Tetragonal Sc2PBrCl2 from first principles

Sc2PBrCl2 was derived from Sc2PBr3 (P4/mmm; itself a randomly generated crystal) by replacing 66.7% of the Br by Cl in an ordered pattern.

Method
The geometry is from PBE (GPAW, 450 eV cutoff) under symmetry constraints. Values from the machine-learned potential PET-MAD-S 1.6 follow a separate relaxation.

Computing times, on virtual CPUs of a shared server
Method | k-points | One run
PBE (GPAW) | 7×7×7 | 8.2 min on 2 CPUs
PET-MAD-S 1.6 | n/a | under 1 s on 1 CPU
One run is the wall time to compute the 6-atom cell from scratch, at fixed geometry with those k-points, plus any analysis of its bands, orbitals and charges, which differs between methods.

The density of states is a broadened average over interpolated bands, and can be 20% or more from the value at the Fermi level itself. The orbitals' densities at the program's own Fermi level add up to more than the PBE density of states. Two such values in three are over 10% too low, and some by half. The formation energy's elemental references include the Br2 molecule and orthorhombic P.

Structure
The crystal is tetragonal, P4/mmm (No. 123), with a = 5.357 Å, c = 5.005 Å. Its sites are P 1c (1/2, 1/2, 0); Sc 2f (0, 1/2, 0); Cl 2e (0, 1/2, 1/2); Br 1a (0, 0, 0).

Properties
Property | PBE | PET-MAD-S 1.6
Formation energy (eV/atom) | −1.512 | −1.781
Volume per atom (Å³) | 23.94 | 23.96
Bulk modulus (GPa) | 59 | 66
Density of states within 0.4 eV of E_F (states/eV per atom) | 0.33 | n/a
Shear modulus (GPa) | 34 | 40

It has no band gap in PBE, and the states at the Fermi level are mainly Sc d and P p.

Stability
At 0 K, PBE finds no imaginary vibration at the zone centre, though PET-MAD-S 1.6 finds it unstable, with imaginary vibration in a supercell of 48 atoms (down to 33i cm⁻¹). Its PBE energy of mixing from Sc2PBr3 and Sc2PCl3 in the P4/mmm structure is +22 meV/atom.